Relaxed structures from a DFT study of an adlayer of CN on Ni/Si-terminated NiSi(010) (axes b < a < c)

They can include metastable forms and reference structures, such as a clean host or a free molecule. Learned potentials proposed many of the starting structures, and made any amorphous part.

A slab (CNNi40Si40), relaxed in rev-vdW-DF2 with the first 32 atoms held:
82
Lattice="11.2008 0 0 -5.6004 10.3126 0 0 0 25" pbc="T T F"
Ni 1.742 0.04 6
Ni 7.342 0.04 6
Si -0.473 0.931 6
Si 5.128 0.931 6
Ni 1.058 2.618 6
Ni 6.659 2.618 6
Si 3.273 3.509 6
Si 8.873 3.509 6
Ni 1.742 5.196 6
Ni 7.343 5.196 6
Si -0.473 6.087 6
Si 5.128 6.087 6
Ni 1.058 7.774 6
Ni 6.659 7.774 6
Si -2.328 8.666 6
Si 3.273 8.666 6
Si 2.328 1.647 7.682
Si 7.928 1.647 7.682
Ni -1.058 2.538 7.682
Ni 4.542 2.538 7.682
Si 0.473 4.225 7.682
Si 6.073 4.225 7.682
Ni -1.742 5.117 7.682
Ni 3.858 5.117 7.682
Si -3.273 6.803 7.682
Si 2.328 6.803 7.682
Ni -1.058 7.695 7.682
Ni 4.542 7.695 7.682
Si 0.473 9.382 7.682
Si 6.073 9.382 7.682
Ni -1.742 10.273 7.682
Ni 3.858 10.273 7.682
Si 5.124 0.942 9.344
Ni 1.046 2.626 9.347
Ni 6.654 2.622 9.327
Si 3.253 3.519 9.337
Si 8.857 3.524 9.33
Si -0.452 6.099 9.347
Si 5.139 6.088 9.34
Ni 6.652 7.786 9.343
Si -2.358 8.674 9.34
Ni 1.728 0.046 9.373
Ni 7.347 0.045 9.374
Si -0.473 0.907 9.371
Ni 1.754 5.215 9.36
Ni 7.345 5.219 9.368
Ni 1.076 7.794 9.409
Si 3.276 8.682 9.351
Si 7.952 1.646 11.023
Si 2.313 1.662 11.04
Ni 4.503 2.547 11.006
Ni -1.065 2.551 10.973
Si 0.462 4.231 11.023
Si 6.093 4.156 10.996
Ni -1.722 5.131 11.012
Ni 3.883 5.117 11.033
Ni -1.093 7.707 10.997
Ni 4.532 7.67 11.001
Si 0.402 9.424 11.02
Ni -1.764 10.295 11.011
Si -3.282 6.837 11.076
Si 2.371 6.803 11.082
Si 6.079 9.325 11.078
Ni 3.884 10.25 11.109
Ni 7.404 5.165 12.523
Ni 1.011 7.836 12.507
Ni 1.743 0.084 12.578
Ni 7.259 0.122 12.553
Si -0.389 0.989 12.635
Ni 6.673 2.635 12.575
Ni 1.06 2.689 12.587
Ni 1.727 5.228 12.579
Si 5.316 5.929 12.588
Si -0.405 6.078 12.643
Si 5.132 0.947 12.693
Si 8.844 3.429 12.681
Si 3.204 3.49 12.689
Si -2.377 8.668 12.665
Si 3.102 8.722 12.721
Ni 6.652 7.779 12.795
C 5.273 8.165 13.927
N 4.132 8.449 14.208

A slab (CNNi40Si40), relaxed in rev-vdW-DF2 with the first 32 atoms held:
82
Lattice="11.2008 0 0 -5.6004 10.3126 0 0 0 25" pbc="T T F"
Ni 1.742 0.04 6
Ni 7.342 0.04 6
Si -0.473 0.931 6
Si 5.128 0.931 6
Ni 1.058 2.618 6
Ni 6.659 2.618 6
Si 3.273 3.509 6
Si 8.873 3.509 6
Ni 1.742 5.196 6
Ni 7.343 5.196 6
Si -0.473 6.087 6
Si 5.128 6.087 6
Ni 1.058 7.774 6
Ni 6.659 7.774 6
Si -2.328 8.666 6
Si 3.273 8.666 6
Si 2.328 1.647 7.682
Si 7.928 1.647 7.682
Ni -1.058 2.538 7.682
Ni 4.542 2.538 7.682
Si 0.473 4.225 7.682
Si 6.073 4.225 7.682
Ni -1.742 5.117 7.682
Ni 3.858 5.117 7.682
Si -3.273 6.803 7.682
Si 2.328 6.803 7.682
Ni -1.058 7.695 7.682
Ni 4.542 7.695 7.682
Si 0.473 9.382 7.682
Si 6.073 9.382 7.682
Ni -1.742 10.273 7.682
Ni 3.858 10.273 7.682
Si 5.14 0.949 9.334
Ni 1.043 2.625 9.343
Ni 6.662 2.633 9.342
Si 3.255 3.517 9.338
Si 8.868 3.512 9.344
Ni 7.349 5.203 9.35
Si -0.451 6.094 9.347
Si -2.354 8.672 9.337
Ni 1.729 0.05 9.359
Ni 7.356 0.046 9.366
Si -0.483 0.92 9.374
Ni 1.75 5.209 9.361
Si 5.135 6.099 9.355
Ni 1.077 7.79 9.397
Ni 6.649 7.788 9.365
Si 3.287 8.68 9.364
Si 7.942 1.646 11.032
Si 2.318 1.667 11.027
Ni -1.071 2.538 11.023
Ni 4.513 2.549 11.001
Si 0.467 4.207 11.03
Si 6.079 4.199 11.026
Ni -1.72 5.108 11.009
Ni 3.884 5.111 11.027
Si -3.248 6.792 11.03
Ni -1.084 7.701 10.994
Si 0.41 9.418 11.007
Ni -1.754 10.302 10.982
Si 2.375 6.799 11.068
Ni 4.531 7.702 11.057
Si 6.073 9.376 11.065
Ni 3.886 10.271 11.119
Ni 7.266 0.1 12.547
Ni 1.019 7.836 12.488
Ni 1.764 0.097 12.579
Ni 6.652 2.633 12.569
Ni 1.075 2.669 12.599
Ni 1.735 5.223 12.566
Ni 7.376 5.2 12.562
Si -0.392 6.075 12.627
Si 5.273 6.05 12.605
Ni 6.706 7.8 12.572
Si -2.382 8.666 12.647
Si -0.371 0.948 12.687
Si 5.133 0.931 12.677
Si 3.21 3.486 12.677
Si 8.803 3.454 12.685
Si 3.149 8.687 12.714
C 3.91 8.421 14.391
N 4.342 8.262 15.465

A slab (C4N4Ni40Si40), relaxed in rev-vdW-DF2 with the first 32 atoms held:
88
Lattice="11.2008 0 0 -5.6004 10.3126 0 0 0 25" pbc="T T F"
Ni 1.742 0.04 6
Ni 7.342 0.04 6
Si -0.473 0.931 6
Si 5.128 0.931 6
Ni 1.058 2.618 6
Ni 6.659 2.618 6
Si 3.273 3.509 6
Si 8.873 3.509 6
Ni 1.742 5.196 6
Ni 7.343 5.196 6
Si -0.473 6.087 6
Si 5.128 6.087 6
Ni 1.058 7.774 6
Ni 6.659 7.774 6
Si -2.328 8.666 6
Si 3.273 8.666 6
Si 2.328 1.647 7.682
Si 7.928 1.647 7.682
Ni -1.058 2.538 7.682
Ni 4.542 2.538 7.682
Si 0.473 4.225 7.682
Si 6.073 4.225 7.682
Ni -1.742 5.117 7.682
Ni 3.858 5.117 7.682
Si -3.273 6.803 7.682
Si 2.328 6.803 7.682
Ni -1.058 7.695 7.682
Ni 4.542 7.695 7.682
Si 0.473 9.382 7.682
Si 6.073 9.382 7.682
Ni -1.742 10.273 7.682
Ni 3.858 10.273 7.682
Ni 1.785 0.043 9.316
Ni 7.386 0.043 9.316
Si -0.431 0.942 9.319
Si 5.17 0.941 9.319
Si 3.226 3.539 9.303
Si 8.826 3.539 9.303
Ni 1.054 2.662 9.416
Ni 6.654 2.662 9.416
Ni 1.706 5.211 9.41
Ni 7.306 5.211 9.41
Si -0.487 6.087 9.37
Si 5.114 6.087 9.37
Ni 1.066 7.755 9.367
Ni 6.666 7.755 9.367
Si -2.304 8.65 9.364
Si 3.296 8.65 9.364
Ni -1.126 2.558 10.883
Ni 4.474 2.558 10.883
Si 0.48 9.379 10.918
Si 6.08 9.379 10.918
Si 2.379 1.609 11.001
Si 7.979 1.609 11.001
Ni -1.667 10.281 10.985
Ni 3.934 10.28 10.984
Ni -1.757 5.092 11.051
Ni 3.844 5.092 11.051
Si -3.238 6.815 11.055
Si 2.363 6.815 11.054
Ni -1.055 7.678 11.092
Ni 4.545 7.678 11.092
Si 0.407 4.242 11.159
Si 6.008 4.243 11.159
Ni 1.795 0.021 12.471
Ni 7.396 0.02 12.472
Ni 0.865 2.401 12.541
Ni 6.465 2.401 12.542
Si 2.945 3.412 12.591
Si 8.546 3.411 12.591
Ni 1.141 7.921 12.578
Ni 6.741 7.922 12.578
Si -0.355 6.198 12.731
Si 5.245 6.198 12.732
Si -2.23 8.784 12.748
Si 3.371 8.782 12.748
Ni 1.747 5.296 12.751
Ni 7.348 5.296 12.751
Si 5.246 0.177 13.016
Si 10.847 0.174 13.016
C -0.566 2.575 13.605
C 5.034 2.574 13.604
N 3.934 2.892 14.01
N 9.535 2.891 14.011
C -2.543 5.728 13.953
C 3.057 5.728 13.954
N -1.407 6.036 14.217
N 4.193 6.037 14.218

A slab (C4N4Ni40Si40), relaxed in rev-vdW-DF2 with the first 32 atoms held:
88
Lattice="11.2008 0 0 -5.6004 10.3126 0 0 0 25" pbc="T T F"
Ni 1.742 0.04 6
Ni 7.342 0.04 6
Si -0.473 0.931 6
Si 5.128 0.931 6
Ni 1.058 2.618 6
Ni 6.659 2.618 6
Si 3.273 3.509 6
Si 8.873 3.509 6
Ni 1.742 5.196 6
Ni 7.343 5.196 6
Si -0.473 6.087 6
Si 5.128 6.087 6
Ni 1.058 7.774 6
Ni 6.659 7.774 6
Si -2.328 8.666 6
Si 3.273 8.666 6
Si 2.328 1.647 7.682
Si 7.928 1.647 7.682
Ni -1.058 2.538 7.682
Ni 4.542 2.538 7.682
Si 0.473 4.225 7.682
Si 6.073 4.225 7.682
Ni -1.742 5.117 7.682
Ni 3.858 5.117 7.682
Si -3.273 6.803 7.682
Si 2.328 6.803 7.682
Ni -1.058 7.695 7.682
Ni 4.542 7.695 7.682
Si 0.473 9.382 7.682
Si 6.073 9.382 7.682
Ni -1.742 10.273 7.682
Ni 3.858 10.273 7.682
Si 5.114 0.942 9.344
Si 8.875 3.531 9.338
Si -0.442 6.045 9.336
Si 5.114 6.065 9.34
Ni 6.628 7.786 9.313
Si -2.395 8.699 9.28
Si 3.241 8.706 9.313
Ni 1.729 0.076 9.377
Ni 7.341 0.087 9.421
Si -0.463 0.918 9.358
Ni 1.073 2.623 9.392
Ni 6.665 2.618 9.357
Si 3.262 3.489 9.353
Ni 1.756 5.191 9.378
Ni 7.332 5.194 9.389
Ni 1.065 7.791 9.371
Ni -1.077 7.699 10.824
Ni 4.511 7.705 10.938
Ni -1.038 2.545 10.992
Si 6.028 4.121 10.992
Si -3.277 6.825 10.977
Si 2.351 6.816 11.045
Si 0.384 9.414 10.989
Ni -1.76 10.241 11.008
Si 7.99 1.718 11.09
Ni 4.483 2.482 11.063
Si 0.449 4.241 11.053
Ni -1.706 5.121 11.083
Ni 3.815 5.085 11.057
Si 6.129 9.288 11.059
Ni 3.901 10.27 11.098
Si 2.328 1.639 11.16
Ni 7.335 5.221 12.43
Si 5.281 6.051 12.401
Ni 7.324 0.096 12.462
Si -0.226 0.879 12.477
Ni 1.031 7.873 12.478
Ni 1.615 5.338 12.586
Si 5.269 0.906 12.709
Ni 6.654 2.694 12.743
Si 8.802 3.558 12.703
Si 3.148 3.656 12.748
Si -0.55 6.284 12.707
Si -2.319 8.363 12.657
Si 3.154 8.707 12.698
Ni -3.777 10.235 12.744
Ni 1.038 2.702 12.774
Ni 6.662 7.749 12.765
C 3.142 0.346 13.935
C 5.379 3.251 13.931
C 5.305 8.14 13.943
C -0.291 3.083 13.986
N 4.283 0.626 14.214
N -1.436 3.362 14.247
N 4.261 3.619 14.205
N 4.164 8.444 14.203

A slab (C4N4Ni40Si40), relaxed in rev-vdW-DF2 with the first 32 atoms held:
88
Lattice="11.2008 0 0 -5.6004 10.3126 0 0 0 25" pbc="T T F"
Ni 1.742 0.04 6
Ni 7.342 0.04 6
Si -0.473 0.931 6
Si 5.128 0.931 6
Ni 1.058 2.618 6
Ni 6.659 2.618 6
Si 3.273 3.509 6
Si 8.873 3.509 6
Ni 1.742 5.196 6
Ni 7.343 5.196 6
Si -0.473 6.087 6
Si 5.128 6.087 6
Ni 1.058 7.774 6
Ni 6.659 7.774 6
Si -2.328 8.666 6
Si 3.273 8.666 6
Si 2.328 1.647 7.682
Si 7.928 1.647 7.682
Ni -1.058 2.538 7.682
Ni 4.542 2.538 7.682
Si 0.473 4.225 7.682
Si 6.073 4.225 7.682
Ni -1.742 5.117 7.682
Ni 3.858 5.117 7.682
Si -3.273 6.803 7.682
Si 2.328 6.803 7.682
Ni -1.058 7.695 7.682
Ni 4.542 7.695 7.682
Si 0.473 9.382 7.682
Si 6.073 9.382 7.682
Ni -1.742 10.273 7.682
Ni 3.858 10.273 7.682
Si -0.494 0.918 9.349
Ni 1.028 2.61 9.323
Si 3.213 3.528 9.291
Si 8.864 3.49 9.338
Si -0.457 6.078 9.335
Si 5.163 6.088 9.312
Si -2.362 8.717 9.319
Si 3.245 8.675 9.316
Ni 7.34 0.042 9.36
Ni 1.713 0.071 9.437
Si 5.133 0.891 9.353
Ni 6.669 2.6 9.354
Ni 1.728 5.223 9.397
Ni 7.379 5.22 9.366
Ni 1.068 7.804 9.402
Ni 6.669 7.803 9.377
Ni 4.534 2.556 10.87
Si 6.065 4.197 10.927
Ni -1.059 7.743 10.928
Ni 4.515 7.668 10.935
Si 0.494 4.047 11.035
Ni -1.726 5.085 11.032
Ni 3.876 5.114 10.978
Ni 3.854 10.228 11.043
Si 7.902 1.581 11.082
Si 2.332 1.728 11.066
Ni -1.135 2.469 11.056
Si -3.207 6.849 11.059
Si 2.353 6.825 11.097
Si 6.004 9.364 11.068
Si 0.436 9.474 11.093
Ni -1.748 10.301 11.098
Si -0.225 6.037 12.324
Ni 7.334 5.225 12.448
Ni 1.7 0.114 12.519
Ni 6.675 2.723 12.546
Ni 1.818 5.133 12.487
Si 5.238 5.881 12.603
Si 3.062 8.684 12.648
Si -0.366 0.994 12.731
Si 5.061 1.127 12.695
Si 3.388 3.425 12.712
Si 8.842 3.617 12.743
Ni 0.964 7.846 12.695
Ni 6.595 7.759 12.658
Si -2.476 8.7 12.669
Ni 7.221 0.133 12.831
Ni 1.158 2.681 12.85
C 5.212 8.009 13.806
C -0.359 8.178 13.916
C 8.574 0.604 13.975
C -0.13 3.326 13.98
N 4.063 8.259 14.097
N 9.732 0.855 14.177
N -1.249 3.712 14.215
N -1.506 8.432 14.196

A slab (C4N4Ni40Si40), relaxed in rev-vdW-DF2 with the first 32 atoms held:
88
Lattice="11.2008 0 0 -5.6004 10.3126 0 0 0 25" pbc="T T F"
Ni 1.742 0.04 6
Ni 7.342 0.04 6
Si -0.473 0.931 6
Si 5.128 0.931 6
Ni 1.058 2.618 6
Ni 6.659 2.618 6
Si 3.273 3.509 6
Si 8.873 3.509 6
Ni 1.742 5.196 6
Ni 7.343 5.196 6
Si -0.473 6.087 6
Si 5.128 6.087 6
Ni 1.058 7.774 6
Ni 6.659 7.774 6
Si -2.328 8.666 6
Si 3.273 8.666 6
Si 2.328 1.647 7.682
Si 7.928 1.647 7.682
Ni -1.058 2.538 7.682
Ni 4.542 2.538 7.682
Si 0.473 4.225 7.682
Si 6.073 4.225 7.682
Ni -1.742 5.117 7.682
Ni 3.858 5.117 7.682
Si -3.273 6.803 7.682
Si 2.328 6.803 7.682
Ni -1.058 7.695 7.682
Ni 4.542 7.695 7.682
Si 0.473 9.382 7.682
Si 6.073 9.382 7.682
Ni -1.742 10.273 7.682
Ni 3.858 10.273 7.682
Ni 1.752 0.043 9.349
Si -0.434 0.892 9.334
Si 5.13 0.949 9.311
Ni 6.638 2.637 9.325
Si 8.83 3.538 9.291
Si 5.141 6.074 9.346
Si -2.346 8.638 9.342
Si 3.268 8.7 9.332
Ni 7.333 0.063 9.403
Ni 1.078 2.628 9.389
Si 3.267 3.503 9.35
Ni 1.751 5.212 9.407
Ni 7.332 5.212 9.354
Si -0.48 6.112 9.354
Ni 1.065 7.789 9.41
Ni 6.664 7.787 9.371
Ni -1.052 2.542 10.846
Ni -1.758 10.28 10.948
Si 7.935 1.688 11
Si 0.4 4.264 11.014
Ni -1.742 5.085 11.022
Si 2.452 6.829 11.027
Ni 4.582 7.723 10.965
Si 0.382 9.388 11.008
Si 2.315 1.616 11.098
Ni 4.492 2.484 11.059
Si 6.128 4.1 11.064
Ni 3.894 5.066 11.058
Si -3.325 6.71 11.088
Ni -1.115 7.674 11.095
Si 6.069 9.443 11.091
Ni 3.898 10.294 11.073
Ni 7.336 0.085 12.446
Si 5.337 6.012 12.433
Si -2.578 8.686 12.433
Ni 1.042 2.732 12.534
Ni 1.707 5.293 12.486
Ni 1.104 7.849 12.46
Si 8.901 3.272 12.649
Si 5.262 0.872 12.691
Si -0.533 1.112 12.696
Si 3.175 3.612 12.744
Si -0.369 6.164 12.723
Ni 6.588 7.802 12.748
Si 3.186 8.715 12.683
Ni 1.646 0.123 12.825
Ni 6.687 2.61 12.784
Ni 7.42 5.101 12.76
C 5.393 3.176 13.947
C 3.062 0.409 13.972
C -2.491 5.625 13.97
C 5.273 8.204 13.972
N 4.239 0.574 14.171
N 4.274 3.546 14.214
N -1.374 5.999 14.242
N 4.134 8.498 14.241

A slab (C6N6Ni40Si40), relaxed in rev-vdW-DF2 with the first 32 atoms held:
92
Lattice="11.2008 0 0 -5.6004 10.3126 0 0 0 25" pbc="T T F"
Ni 1.742 0.04 6
Ni 7.342 0.04 6
Si -0.473 0.931 6
Si 5.128 0.931 6
Ni 1.058 2.618 6
Ni 6.659 2.618 6
Si 3.273 3.509 6
Si 8.873 3.509 6
Ni 1.742 5.196 6
Ni 7.343 5.196 6
Si -0.473 6.087 6
Si 5.128 6.087 6
Ni 1.058 7.774 6
Ni 6.659 7.774 6
Si -2.328 8.666 6
Si 3.273 8.666 6
Si 2.328 1.647 7.682
Si 7.928 1.647 7.682
Ni -1.058 2.538 7.682
Ni 4.542 2.538 7.682
Si 0.473 4.225 7.682
Si 6.073 4.225 7.682
Ni -1.742 5.117 7.682
Ni 3.858 5.117 7.682
Si -3.273 6.803 7.682
Si 2.328 6.803 7.682
Ni -1.058 7.695 7.682
Ni 4.542 7.695 7.682
Si 0.473 9.382 7.682
Si 6.073 9.382 7.682
Ni -1.742 10.273 7.682
Ni 3.858 10.273 7.682
Si -0.485 0.925 9.348
Si 5.116 0.925 9.348
Ni 1.051 2.6 9.344
Ni 6.652 2.6 9.344
Si 3.26 3.484 9.341
Si 8.861 3.484 9.341
Si -0.437 6.07 9.309
Si 5.164 6.07 9.309
Si -2.378 8.707 9.288
Si 3.223 8.707 9.288
Ni 1.719 0.073 9.405
Ni 7.32 0.073 9.405
Ni 1.754 5.203 9.398
Ni 7.354 5.203 9.398
Ni 1.066 7.811 9.384
Ni 6.667 7.811 9.384
Ni -1.055 7.744 10.876
Ni 4.545 7.744 10.876
Si 0.481 4.072 11.005
Si 6.082 4.072 11.005
Ni -1.738 5.085 10.994
Ni 3.862 5.085 10.994
Ni -1.743 10.264 11.045
Ni 3.857 10.264 11.045
Si 2.321 1.666 11.11
Si 7.921 1.666 11.11
Ni -1.095 2.482 11.061
Ni 4.506 2.482 11.061
Si -3.207 6.846 11.051
Si 2.393 6.846 11.051
Si 0.437 9.447 11.106
Si 6.037 9.448 11.106
Si -0.261 6.077 12.267
Si 5.339 6.077 12.267
Ni 1.756 5.209 12.424
Ni 7.357 5.209 12.425
Si -2.464 8.646 12.636
Si 3.137 8.646 12.636
Si -0.384 1.009 12.736
Si 5.216 1.009 12.735
Si 3.315 3.64 12.741
Si 8.916 3.64 12.741
Ni 1.023 7.822 12.671
Ni 6.623 7.822 12.671
Ni 1.718 0.093 12.766
Ni 7.319 0.093 12.766
Ni 1.157 2.701 12.832
Ni 6.757 2.701 12.832
C -0.328 8.053 13.886
C 5.273 8.053 13.886
C 3.003 0.601 13.967
C 8.603 0.601 13.967
C -0.094 3.382 14
C 5.507 3.382 14
N -1.493 8.256 14.124
N 4.107 8.257 14.124
N 4.147 0.894 14.202
N 9.747 0.895 14.202
N -1.205 3.792 14.227
N 4.396 3.792 14.228

A slab (C6N6Ni40Si40), relaxed in rev-vdW-DF2 with the first 32 atoms held:
92
Lattice="11.2008 0 0 -5.6004 10.3126 0 0 0 25" pbc="T T F"
Ni 1.742 0.04 6
Ni 7.342 0.04 6
Si -0.473 0.931 6
Si 5.128 0.931 6
Ni 1.058 2.618 6
Ni 6.659 2.618 6
Si 3.273 3.509 6
Si 8.873 3.509 6
Ni 1.742 5.196 6
Ni 7.343 5.196 6
Si -0.473 6.087 6
Si 5.128 6.087 6
Ni 1.058 7.774 6
Ni 6.659 7.774 6
Si -2.328 8.666 6
Si 3.273 8.666 6
Si 2.328 1.647 7.682
Si 7.928 1.647 7.682
Ni -1.058 2.538 7.682
Ni 4.542 2.538 7.682
Si 0.473 4.225 7.682
Si 6.073 4.225 7.682
Ni -1.742 5.117 7.682
Ni 3.858 5.117 7.682
Si -3.273 6.803 7.682
Si 2.328 6.803 7.682
Ni -1.058 7.695 7.682
Ni 4.542 7.695 7.682
Si 0.473 9.382 7.682
Si 6.073 9.382 7.682
Ni -1.742 10.273 7.682
Ni 3.858 10.273 7.682
Ni 1.036 2.594 9.316
Si 3.259 3.497 9.348
Si 8.856 3.476 9.334
Si -0.421 6.088 9.299
Si 5.161 6.085 9.316
Si -2.372 8.71 9.294
Si 3.248 8.695 9.316
Ni 1.71 0.061 9.396
Ni 7.324 0.064 9.409
Si -0.491 0.906 9.35
Si 5.119 0.917 9.355
Ni 6.653 2.599 9.359
Ni 1.768 5.213 9.395
Ni 7.366 5.205 9.364
Ni 1.075 7.82 9.394
Ni 6.656 7.812 9.397
Ni -1.701 5.091 10.947
Ni 4.521 7.699 10.941
Ni -1.053 7.756 10.895
Ni -1.083 2.466 11.037
Ni 4.531 2.494 11.032
Si 0.485 4.08 10.988
Si 6.074 4.148 10.971
Ni 3.893 5.155 11.015
Si -3.196 6.851 11.014
Si 2.282 1.622 11.067
Si 7.915 1.662 11.127
Si 2.372 6.856 11.076
Si 6.034 9.399 11.112
Si 0.427 9.475 11.127
Ni 3.849 10.243 11.063
Ni -1.749 10.265 11.062
Si -0.276 6.08 12.281
Ni 7.429 5.225 12.37
Si 3.172 3.529 12.487
Ni 1.746 5.212 12.458
Si 5.295 5.888 12.634
Si -0.412 0.962 12.728
Si 8.933 3.627 12.678
Ni 6.607 7.728 12.663
Ni 1.002 7.833 12.693
Si -2.485 8.635 12.656
Si 3.102 8.674 12.667
Ni 1.705 0.075 12.771
Ni 7.274 0.126 12.808
Si 5.178 1.114 12.782
Ni 1.079 2.668 12.793
Ni 6.763 2.766 12.829
C 5.268 8.024 13.849
C -0.343 8.101 13.908
C 8.581 0.613 13.998
C 2.962 0.653 13.976
C -0.146 3.358 13.966
C 5.887 3.908 13.989
N 4.116 8.275 14.119
N 9.733 0.887 14.211
N 4.074 1.047 14.229
N -1.252 3.776 14.211
N 5.185 4.874 14.213
N -1.506 8.31 14.156

A slab (C6N6Ni40Si40), relaxed in rev-vdW-DF2 with the first 32 atoms held:
92
Lattice="11.2008 0 0 -5.6004 10.3126 0 0 0 25" pbc="T T F"
Ni 1.742 0.04 6
Ni 7.342 0.04 6
Si -0.473 0.931 6
Si 5.128 0.931 6
Ni 1.058 2.618 6
Ni 6.659 2.618 6
Si 3.273 3.509 6
Si 8.873 3.509 6
Ni 1.742 5.196 6
Ni 7.343 5.196 6
Si -0.473 6.087 6
Si 5.128 6.087 6
Ni 1.058 7.774 6
Ni 6.659 7.774 6
Si -2.328 8.666 6
Si 3.273 8.666 6
Si 2.328 1.647 7.682
Si 7.928 1.647 7.682
Ni -1.058 2.538 7.682
Ni 4.542 2.538 7.682
Si 0.473 4.225 7.682
Si 6.073 4.225 7.682
Ni -1.742 5.117 7.682
Ni 3.858 5.117 7.682
Si -3.273 6.803 7.682
Si 2.328 6.803 7.682
Ni -1.058 7.695 7.682
Ni 4.542 7.695 7.682
Si 0.473 9.382 7.682
Si 6.073 9.382 7.682
Ni -1.742 10.273 7.682
Ni 3.858 10.273 7.682
Si 5.138 0.93 9.335
Si -0.443 0.966 9.304
Si 8.865 3.496 9.342
Ni 1.761 5.184 9.345
Si -0.442 6.059 9.321
Si 5.137 6.081 9.346
Ni 1.051 7.793 9.349
Si -2.372 8.684 9.289
Si 3.237 8.666 9.316
Ni 1.738 0.081 9.388
Ni 7.321 0.068 9.398
Ni 1.087 2.634 9.375
Ni 6.657 2.624 9.379
Si 3.292 3.499 9.35
Ni 7.341 5.187 9.396
Ni 6.646 7.804 9.412
Ni 9.442 0.017 10.92
Ni -1.056 7.709 10.9
Ni 4.535 2.491 11.047
Ni -1.739 5.07 11.023
Ni 3.879 5.084 11.049
Si 2.314 6.731 11.011
Si -3.21 6.782 10.999
Ni 4.52 7.688 11
Si 6.002 9.452 11.046
Ni -1.727 10.244 11.009
Si 2.355 1.659 11.105
Si 7.942 1.712 11.11
Ni -1.071 2.52 11.051
Si 0.533 4.136 11.054
Si 6.025 4.196 11.052
Si 0.439 9.401 11.097
Si 3.093 8.675 12.347
Si -0.312 6.063 12.354
Ni 6.65 7.824 12.409
Ni 7.255 5.295 12.541
Si -2.476 8.591 12.627
Ni 1.75 0.063 12.692
Ni 7.353 0.086 12.725
Si -0.356 0.928 12.67
Si 5.246 0.966 12.694
Si 3.236 3.553 12.721
Si 8.824 3.653 12.729
Ni 1.752 5.24 12.74
Si 5.137 6.23 12.722
Ni 1.04 7.783 12.703
Ni 1.094 2.664 12.792
Ni 6.716 2.707 12.776
C 8.694 0.416 13.943
C 3.033 0.51 13.902
C 2.951 5.943 13.948
C -0.331 8.05 13.914
C -0.184 3.259 13.98
C 5.45 3.264 13.975
N -1.503 8.225 14.134
N 9.855 0.642 14.172
N 4.181 0.779 14.151
N 4.304 3.548 14.201
N -1.302 3.65 14.214
N 4.05 6.369 14.213

A slab (C6N6Ni40Si40), relaxed in rev-vdW-DF2 with the first 32 atoms held:
92
Lattice="11.2008 0 0 -5.6004 10.3126 0 0 0 25" pbc="T T F"
Ni 1.742 0.04 6
Ni 7.342 0.04 6
Si -0.473 0.931 6
Si 5.128 0.931 6
Ni 1.058 2.618 6
Ni 6.659 2.618 6
Si 3.273 3.509 6
Si 8.873 3.509 6
Ni 1.742 5.196 6
Ni 7.343 5.196 6
Si -0.473 6.087 6
Si 5.128 6.087 6
Ni 1.058 7.774 6
Ni 6.659 7.774 6
Si -2.328 8.666 6
Si 3.273 8.666 6
Si 2.328 1.647 7.682
Si 7.928 1.647 7.682
Ni -1.058 2.538 7.682
Ni 4.542 2.538 7.682
Si 0.473 4.225 7.682
Si 6.073 4.225 7.682
Ni -1.742 5.117 7.682
Ni 3.858 5.117 7.682
Si -3.273 6.803 7.682
Si 2.328 6.803 7.682
Ni -1.058 7.695 7.682
Ni 4.542 7.695 7.682
Si 0.473 9.382 7.682
Si 6.073 9.382 7.682
Ni -1.742 10.273 7.682
Ni 3.858 10.273 7.682
Ni 1.049 2.594 9.336
Si 8.857 3.488 9.337
Si -0.433 6.087 9.306
Si 5.155 6.094 9.312
Si -2.374 8.71 9.293
Si 3.267 8.677 9.327
Ni 7.339 0.042 9.376
Ni 1.717 0.068 9.394
Si -0.486 0.908 9.351
Si 5.119 0.938 9.363
Ni 6.655 2.608 9.396
Si 3.27 3.485 9.356
Ni 1.755 5.205 9.381
Ni 7.35 5.214 9.393
Ni 1.08 7.813 9.392
Ni 6.657 7.817 9.381
Ni -1.054 7.762 10.888
Si 7.964 1.592 11.049
Ni -1.089 2.462 11.045
Si 0.44 4.095 10.962
Si 6.024 4.183 10.995
Ni -1.746 5.098 10.964
Ni 3.874 5.122 10.974
Si -3.209 6.877 11.032
Ni 4.548 7.696 10.985
Si 2.3 1.632 11.086
Ni 4.513 2.516 11.107
Si 2.396 6.852 11.061
Si 6.066 9.408 11.115
Si 0.445 9.461 11.102
Ni 3.878 10.219 11.064
Ni -1.739 10.273 11.056
Si -0.298 6.089 12.273
Ni 1.717 5.204 12.383
Ni 7.379 5.238 12.387
Ni 6.763 2.695 12.541
Si 3.226 3.564 12.647
Si 5.305 6.021 12.552
Si -0.392 0.98 12.738
Si 5.19 1.054 12.746
Si 8.87 3.631 12.7
Ni 1.021 7.822 12.678
Ni 6.639 7.796 12.707
Si 3.131 8.647 12.7
Si -2.45 8.66 12.658
Ni 1.727 0.096 12.79
Ni 7.3 0.104 12.78
Ni 1.09 2.696 12.776
C -0.15 3.376 13.945
C -0.317 8.08 13.898
C 5.318 8.112 13.924
C 3.009 0.648 13.995
C 8.589 0.625 13.97
C 4.556 5.083 14.023
N 9.736 0.906 14.205
N 4.137 1.002 14.238
N -1.257 3.782 14.2
N -1.474 8.309 14.155
N 4.155 8.332 14.173
N 4.029 4.061 14.355
